Relaxed structures from a DFT study of interstitial Si at the 30° Shockley partial in Si (Fd-3m)

They can include metastable forms and reference structures, such as a clean host or a free molecule. Learned potentials proposed many of the starting structures, and made any amorphous part.

The defect in the perfect supercell (Si577, charge -1, net moment 1 μB), relaxed in r2SCAN:
577
Lattice="20.0042 -18.8602 0 20.0042 18.8602 0 0 0 15.3993" pbc="T T T"
Si 20.005 -16.5 0.001
Si 22.225 -15.718 0.002
Si 15.558 -13.352 0.002
Si 22.223 -13.36 0.002
Si 17.781 -12.568 0.001
Si 24.444 -12.578 0.002
Si 11.112 -10.213 0
Si 17.779 -10.212 0.001
Si 24.436 -10.219 0.006
Si 13.334 -9.428 0
Si 20.001 -9.428 0.001
Si 26.654 -9.441 0.002
Si 13.335 -7.071 0
Si 20.001 -7.072 0.001
Si 26.647 -7.078 0.009
Si 8.89 -6.286 0
Si 15.557 -6.285 0
Si 22.223 -6.287 0.001
Si 28.856 -6.276 0.024
Si 8.89 -3.929 0
Si 15.558 -3.928 0
Si 22.225 -3.929 0.001
Si 28.881 -3.921 0.002
Si 4.443 -3.146 0
Si 11.113 -3.143 0
Si 17.781 -3.143 0
Si 24.447 -3.144 0.001
Si 31.092 -3.11 0.025
Si 4.443 -0.789 0
Si 11.114 -0.786 0
Si 17.781 -0.787 0
Si 24.449 -0.786 0
Si 31.114 -0.759 0.008
Si 37.792 -0.778 0
Si 0.003 0.003 0.002
Si 6.666 -0.005 0.001
Si 13.336 0.001 0
Si 20.004 0 0
Si 26.671 0.002 0.001
Si 33.344 0.021 0.001
Si 6.664 2.351 0.001
Si 13.335 2.358 0
Si 20.003 2.358 0
Si 26.671 2.36 0
Si 33.338 2.372 0.005
Si 8.887 3.136 0.002
Si 15.559 3.141 0.001
Si 22.225 3.144 0
Si 28.892 3.149 0.001
Si 35.564 3.152 0.001
Si 8.884 5.49 0
Si 15.557 5.496 0.002
Si 22.224 5.502 0
Si 28.892 5.505 0
Si 11.106 6.282 0.004
Si 17.779 6.287 0.001
Si 24.447 6.288 0
Si 31.115 6.291 0
Si 17.78 8.644 0.004
Si 24.448 8.645 0
Si 20.003 9.431 0.001
Si 26.671 9.432 0
Si 20.009 11.789 0.002
Si 26.673 11.789 0
Si 15.59 12.589 0
Si 22.23 12.572 0.001
Si 22.225 14.929 -0.001
Si 17.781 15.723 0.003
Si 13.391 11.757 0.067
Si 18.891 -15.716 1.926
Si 18.889 -13.358 1.926
Si 25.559 -13.361 1.926
Si 14.445 -12.568 1.926
Si 21.111 -12.574 1.927
Si 14.445 -10.212 1.926
Si 21.107 -10.217 1.928
Si 27.777 -10.219 1.923
Si 10 -9.427 1.924
Si 16.667 -9.427 1.926
Si 23.327 -9.432 1.93
Si 10.003 -7.07 1.924
Si 16.667 -7.071 1.925
Si 23.324 -7.074 1.931
Si 29.996 -7.08 1.921
Si 12.225 -6.285 1.924
Si 18.89 -6.287 1.925
Si 25.543 -6.291 1.932
Si 32.206 -6.27 1.918
Si 5.557 -3.93 1.925
Si 12.225 -3.928 1.925
Si 18.892 -3.93 1.925
Si 25.555 -3.932 1.927
Si 32.231 -3.916 1.92
Si 7.779 -3.144 1.925
Si 14.447 -3.142 1.925
Si 21.114 -3.144 1.925
Si 27.776 -3.139 1.928
Si 34.458 -3.138 1.919
Si 1.114 -0.786 1.926
Si 7.779 -0.788 1.926
Si 14.447 -0.785 1.925
Si 21.115 -0.786 1.925
Si 27.783 -0.781 1.927
Si 34.45 -0.78 1.923
Si 3.335 -0.001 1.926
Si 10.002 -0.002 1.926
Si 16.671 -0.001 1.926
Si 23.337 0 1.925
Si 30.003 0.017 1.932
Si 36.674 0.003 1.924
Si 3.333 2.357 1.926
Si 10.002 2.354 1.926
Si 16.67 2.355 1.926
Si 23.337 2.358 1.925
Si 30.002 2.371 1.93
Si 36.673 2.36 1.926
Si 5.556 3.142 1.926
Si 12.225 3.141 1.927
Si 18.892 3.143 1.926
Si 25.559 3.145 1.925
Si 32.226 3.154 1.929
Si 12.226 5.497 1.925
Si 18.891 5.5 1.926
Si 25.559 5.502 1.924
Si 32.226 5.509 1.927
Si 7.777 6.284 1.924
Si 14.455 6.267 1.937
Si 21.113 6.288 1.925
Si 27.781 6.29 1.925
Si 14.457 8.615 1.929
Si 21.116 8.645 1.926
Si 27.782 8.647 1.924
Si 9.998 9.421 1.921
Si 16.672 9.429 1.929
Si 23.338 9.431 1.926
Si 16.708 11.787 1.931
Si 23.341 11.788 1.926
Si 18.919 12.573 1.938
Si 25.563 12.574 1.925
Si 18.897 14.931 1.925
Si 21.117 15.717 1.926
Si 13.333 -9.427 3.85
Si 26.669 -9.432 3.85
Si 13.334 -7.07 3.85
Si 8.894 -6.285 3.849
Si 15.555 -6.285 3.849
Si 28.893 -6.288 3.849
Si 8.892 -3.929 3.85
Si 15.557 -3.929 3.85
Si 28.894 -3.929 3.848
Si 35.563 -3.932 3.845
Si 17.78 -3.146 3.849
Si 31.117 -3.141 3.849
Si 17.782 -0.79 3.848
Si 37.785 -0.787 3.849
Si -0.001 -0.001 3.85
Si 20.004 -0.001 3.85
Si 33.34 0.003 3.85
Si 20.003 2.356 3.849
Si 22.225 3.144 3.849
Si 8.892 5.501 3.849
Si 22.226 5.501 3.849
Si 11.115 6.287 3.849
Si 24.448 6.288 3.849
Si 11.115 8.645 3.846
Si 17.782 8.644 3.85
Si 24.45 8.646 3.849
Si 13.342 9.424 3.84
Si 26.672 9.433 3.849
Si 13.341 11.785 3.833
Si 26.678 11.789 3.848
Si 15.568 12.57 3.839
Si 17.782 15.715 3.848
Si 20.003 -16.503 3.85
Si 22.225 -15.717 3.85
Si 15.555 -13.358 3.851
Si 22.225 -13.36 3.85
Si 17.778 -12.572 3.851
Si 24.447 -12.574 3.85
Si 11.11 -10.211 3.85
Si 17.776 -10.215 3.851
Si 24.446 -10.216 3.851
Si 19.997 -9.43 3.852
Si 19.996 -7.073 3.853
Si 26.668 -7.074 3.851
Si 22.216 -6.287 3.854
Si 22.223 -3.93 3.851
Si 4.447 -3.143 3.851
Si 11.114 -3.143 3.85
Si 24.445 -3.144 3.851
Si 4.447 -0.786 3.851
Si 11.115 -0.787 3.85
Si 24.448 -0.786 3.85
Si 31.116 -0.782 3.851
Si 6.669 0 3.851
Si 13.337 -0.001 3.851
Si 26.67 0.003 3.851
Si 6.669 2.358 3.85
Si 13.337 2.355 3.851
Si 26.669 2.361 3.851
Si 33.337 2.361 3.851
Si 8.891 3.144 3.85
Si 15.563 3.133 3.856
Si 35.56 3.145 3.85
Si 28.89 3.153 3.853
Si 15.562 5.487 3.857
Si 28.891 5.508 3.852
Si 17.782 6.285 3.852
Si 31.114 6.293 3.851
Si 20.006 9.43 3.852
Si 20.022 11.789 3.858
Si 22.24 12.573 3.857
Si 22.23 14.931 3.851
Si 18.891 -15.717 5.775
Si 18.89 -13.359 5.775
Si 25.561 -13.359 5.775
Si 14.444 -12.571 5.775
Si 21.113 -12.574 5.775
Si 14.442 -10.214 5.775
Si 21.111 -10.216 5.775
Si 27.784 -10.216 5.775
Si 10 -9.425 5.775
Si 16.664 -9.429 5.775
Si 23.334 -9.431 5.775
Si 10.002 -7.069 5.775
Si 16.663 -7.072 5.775
Si 23.333 -7.073 5.775
Si 30.009 -7.073 5.774
Si 12.224 -6.285 5.775
Si 18.884 -6.287 5.775
Si 25.556 -6.288 5.775
Si 32.237 -6.292 5.775
Si 5.561 -3.928 5.775
Si 12.225 -3.929 5.775
Si 18.889 -3.93 5.775
Si 25.559 -3.93 5.775
Si 32.23 -3.931 5.774
Si 7.782 -3.142 5.775
Si 14.447 -3.144 5.775
Si 21.111 -3.143 5.775
Si 27.783 -3.144 5.774
Si 34.454 -3.146 5.774
Si 1.111 -0.787 5.775
Si 7.782 -0.785 5.775
Si 14.448 -0.788 5.775
Si 21.114 -0.786 5.775
Si 27.782 -0.785 5.774
Si 34.451 -0.787 5.774
Si 3.334 0 5.775
Si 10.004 0.001 5.775
Si 16.674 -0.01 5.775
Si 23.337 0 5.775
Si 30.004 0.004 5.774
Si 36.674 -0.001 5.774
Si 16.675 2.343 5.775
Si 3.333 2.357 5.775
Si 10.003 2.358 5.775
Si 23.336 2.358 5.775
Si 30.003 2.362 5.775
Si 36.672 2.357 5.775
Si 5.556 3.143 5.775
Si 12.226 3.144 5.775
Si 18.893 3.14 5.775
Si 25.558 3.147 5.775
Si 32.226 3.147 5.775
Si 12.226 5.502 5.775
Si 18.894 5.497 5.774
Si 25.558 5.504 5.774
Si 32.225 5.504 5.775
Si 7.78 6.286 5.775
Si 14.448 6.288 5.775
Si 21.116 6.286 5.775
Si 27.779 6.294 5.774
Si 14.444 8.648 5.774
Si 21.119 8.644 5.774
Si 27.782 8.65 5.775
Si 10.004 9.428 5.775
Si 16.669 9.431 5.774
Si 23.342 9.431 5.775
Si 16.666 11.79 5.774
Si 23.356 11.788 5.774
Si 18.894 12.573 5.774
Si 25.573 12.575 5.775
Si 18.893 14.931 5.775
Si 21.116 15.716 5.775
Si 20.003 -16.503 7.7
Si 22.225 -15.717 7.7
Si 15.555 -13.358 7.699
Si 22.225 -13.36 7.699
Si 17.778 -12.572 7.699
Si 24.447 -12.574 7.7
Si 11.11 -10.211 7.699
Si 17.776 -10.215 7.699
Si 24.446 -10.216 7.699
Si 13.333 -9.427 7.7
Si 19.997 -9.43 7.698
Si 26.669 -9.432 7.7
Si 13.334 -7.071 7.7
Si 19.996 -7.073 7.697
Si 26.668 -7.074 7.699
Si 8.893 -6.285 7.701
Si 15.555 -6.285 7.701
Si 22.216 -6.287 7.696
Si 28.893 -6.288 7.7
Si 8.892 -3.929 7.7
Si 15.557 -3.929 7.7
Si 22.222 -3.929 7.698
Si 28.894 -3.929 7.7
Si 35.563 -3.931 7.703
Si 4.447 -3.143 7.699
Si 11.114 -3.143 7.7
Si 17.78 -3.146 7.701
Si 24.445 -3.144 7.699
Si 31.117 -3.141 7.699
Si 4.447 -0.786 7.699
Si 11.115 -0.787 7.699
Si 17.782 -0.79 7.701
Si 24.448 -0.786 7.699
Si 31.116 -0.782 7.698
Si 37.785 -0.787 7.7
Si -0.001 -0.001 7.7
Si 6.669 0 7.699
Si 13.337 -0.001 7.699
Si 20.004 -0.001 7.7
Si 26.67 0.003 7.698
Si 33.34 0.003 7.699
Si 6.669 2.358 7.7
Si 13.337 2.355 7.699
Si 20.004 2.356 7.7
Si 26.669 2.361 7.698
Si 33.337 2.361 7.699
Si 8.891 3.144 7.7
Si 15.563 3.133 7.693
Si 22.225 3.144 7.7
Si 35.56 3.145 7.699
Si 28.89 3.152 7.696
Si 8.892 5.501 7.701
Si 15.562 5.487 7.692
Si 22.226 5.501 7.7
Si 28.891 5.508 7.697
Si 11.115 6.287 7.701
Si 17.782 6.285 7.697
Si 24.448 6.288 7.7
Si 31.114 6.293 7.698
Si 11.115 8.645 7.704
Si 17.782 8.644 7.699
Si 24.451 8.645 7.7
Si 13.342 9.424 7.708
Si 20.006 9.43 7.697
Si 26.672 9.433 7.7
Si 13.341 11.785 7.716
Si 20.022 11.789 7.69
Si 26.677 11.789 7.701
Si 15.568 12.57 7.707
Si 22.241 12.573 7.692
Si 22.23 14.931 7.698
Si 17.782 15.715 7.701
Si 18.891 -15.716 9.624
Si 18.889 -13.358 9.623
Si 25.559 -13.361 9.624
Si 14.445 -12.568 9.623
Si 21.111 -12.574 9.623
Si 14.445 -10.212 9.624
Si 21.107 -10.217 9.622
Si 27.778 -10.218 9.626
Si 10 -9.427 9.625
Si 16.667 -9.427 9.624
Si 23.327 -9.432 9.621
Si 10.003 -7.071 9.626
Si 16.668 -7.071 9.625
Si 23.325 -7.074 9.619
Si 29.996 -7.08 9.628
Si 12.224 -6.285 9.626
Si 18.89 -6.287 9.625
Si 25.544 -6.291 9.618
Si 32.206 -6.27 9.631
Si 5.557 -3.93 9.624
Si 12.225 -3.928 9.625
Si 18.892 -3.931 9.625
Si 25.555 -3.932 9.622
Si 32.231 -3.916 9.627
Si 7.779 -3.144 9.624
Si 14.447 -3.142 9.625
Si 21.114 -3.144 9.625
Si 27.776 -3.139 9.621
Si 34.458 -3.138 9.63
Si 1.114 -0.786 9.623
Si 7.779 -0.788 9.624
Si 14.447 -0.786 9.625
Si 21.115 -0.786 9.625
Si 27.783 -0.781 9.622
Si 34.451 -0.78 9.626
Si 3.335 -0.001 9.623
Si 10.002 -0.002 9.624
Si 16.671 -0.001 9.624
Si 23.337 0 9.625
Si 30.003 0.017 9.618
Si 36.674 0.003 9.625
Si 3.334 2.357 9.624
Si 10.002 2.354 9.624
Si 16.67 2.355 9.624
Si 23.337 2.358 9.625
Si 30.002 2.371 9.619
Si 36.673 2.36 9.624
Si 5.556 3.142 9.624
Si 12.225 3.142 9.623
Si 18.892 3.143 9.624
Si 25.559 3.145 9.624
Si 32.226 3.154 9.62
Si 12.226 5.497 9.625
Si 18.891 5.5 9.624
Si 25.559 5.502 9.625
Si 32.226 5.509 9.622
Si 7.777 6.284 9.626
Si 14.454 6.267 9.613
Si 21.114 6.287 9.624
Si 27.781 6.29 9.624
Si 14.457 8.616 9.619
Si 21.116 8.645 9.623
Si 27.782 8.647 9.625
Si 9.998 9.421 9.629
Si 16.672 9.429 9.619
Si 23.338 9.431 9.624
Si 16.709 11.787 9.614
Si 23.341 11.788 9.623
Si 18.919 12.573 9.611
Si 25.562 12.574 9.624
Si 18.897 14.931 9.624
Si 21.117 15.716 9.623
Si 20.005 -16.5 11.548
Si 22.225 -15.718 11.548
Si 15.558 -13.352 11.548
Si 22.223 -13.36 11.548
Si 17.781 -12.569 11.549
Si 24.444 -12.578 11.549
Si 11.112 -10.213 11.55
Si 17.779 -10.212 11.549
Si 24.436 -10.219 11.544
Si 13.334 -9.428 11.55
Si 20.002 -9.429 11.549
Si 26.654 -9.441 11.548
Si 20.001 -7.072 11.549
Si 26.647 -7.078 11.542
Si 8.89 -6.286 11.55
Si 22.223 -6.287 11.549
Si 28.857 -6.276 11.525
Si 8.89 -3.929 11.55
Si 15.558 -3.928 11.55
Si 22.224 -3.929 11.549
Si 28.881 -3.921 11.547
Si 4.443 -3.146 11.549
Si 11.113 -3.143 11.55
Si 17.781 -3.144 11.55
Si 24.447 -3.144 11.549
Si 31.092 -3.11 11.523
Si 4.443 -0.789 11.549
Si 11.114 -0.786 11.55
Si 17.781 -0.787 11.549
Si 24.449 -0.786 11.549
Si 31.114 -0.759 11.541
Si 37.792 -0.778 11.549
Si 0.003 0.003 11.548
Si 6.666 -0.005 11.549
Si 13.336 0.001 11.55
Si 20.004 0 11.549
Si 26.671 0.002 11.549
Si 33.344 0.021 11.548
Si 6.664 2.351 11.549
Si 20.003 2.358 11.549
Si 26.671 2.36 11.549
Si 33.338 2.373 11.544
Si 8.887 3.136 11.548
Si 15.559 3.141 11.549
Si 22.225 3.144 11.549
Si 28.892 3.148 11.549
Si 35.564 3.152 11.549
Si 8.884 5.49 11.55
Si 15.557 5.497 11.548
Si 22.224 5.502 11.549
Si 28.892 5.505 11.549
Si 11.106 6.283 11.547
Si 17.779 6.287 11.548
Si 24.447 6.288 11.549
Si 31.115 6.291 11.549
Si 17.78 8.644 11.545
Si 24.448 8.645 11.549
Si 20.003 9.431 11.548
Si 26.67 9.432 11.549
Si 13.392 11.758 11.482
Si 20.009 11.789 11.548
Si 26.673 11.789 11.549
Si 15.592 12.589 11.544
Si 22.23 12.572 11.549
Si 22.225 14.929 11.55
Si 17.781 15.723 11.546
Si 13.335 -7.071 11.55
Si 15.557 -6.285 11.55
Si 35.558 -3.908 11.564
Si 13.335 2.358 11.55
Si 11.088 8.641 11.565
Si 13.327 9.404 11.553
Si 18.907 -15.695 13.475
Si 25.533 -13.394 13.475
Si 18.9 -13.343 13.475
Si 14.446 -12.57 13.474
Si 21.12 -12.565 13.475
Si 27.709 -10.293 13.475
Si 14.446 -10.213 13.475
Si 21.115 -10.21 13.475
Si 29.901 -9.495 13.475
Si 10 -9.428 13.474
Si 16.668 -9.428 13.475
Si 23.336 -9.428 13.475
Si 10.002 -7.071 13.474
Si 16.669 -7.071 13.475
Si 23.334 -7.071 13.475
Si 29.811 -7.141 13.475
Si 12.224 -6.285 13.475
Si 18.891 -6.286 13.475
Si 25.554 -6.287 13.475
Si 33.431 -5.667 13.474
Si 5.556 -3.93 13.474
Si 12.224 -3.928 13.475
Si 18.892 -3.929 13.475
Si 25.557 -3.93 13.474
Si 32.222 -3.724 13.473
Si 7.778 -3.144 13.475
Si 14.447 -3.142 13.475
Si 21.114 -3.143 13.475
Si 27.776 -3.138 13.474
Si 34.475 -3.03 13.474
Si 1.106 -0.793 13.474
Si 7.779 -0.787 13.475
Si 14.447 -0.785 13.475
Si 21.115 -0.786 13.474
Si 27.783 -0.781 13.474
Si 34.496 -0.694 13.474
Si 3.326 -0.012 13.475
Si 10.002 0 13.475
Si 16.671 -0.001 13.474
Si 23.338 0 13.474
Si 30.004 0.009 13.474
Si 36.712 0.049 13.474
Si 3.321 2.342 13.475
Si 10.001 2.356 13.475
Si 16.67 2.356 13.474
Si 23.337 2.358 13.474
Si 30.004 2.365 13.474
Si 36.694 2.393 13.474
Si 5.539 3.118 13.475
Si 12.223 3.146 13.475
Si 18.892 3.144 13.474
Si 25.559 3.145 13.474
Si 32.228 3.15 13.474
Si 12.221 5.503 13.474
Si 18.89 5.502 13.474
Si 25.559 5.502 13.474
Si 32.227 5.506 13.474
Si 7.743 6.231 13.475
Si 14.449 6.284 13.475
Si 21.113 6.288 13.474
Si 27.781 6.29 13.474
Si 14.457 8.636 13.474
Si 21.113 8.646 13.474
Si 27.782 8.647 13.474
Si 16.678 9.423 13.474
Si 23.336 9.43 13.474
Si 12.04 11.217 13.474
Si 16.681 11.78 13.472
Si 23.34 11.788 13.474
Si 18.896 12.57 13.474
Si 25.562 12.574 13.474
Si 18.886 14.929 13.474
Si 21.109 15.711 13.474
Si 35.558 -3.908 15.384
Si 11.088 8.639 15.385
Si 13.326 9.403 15.395
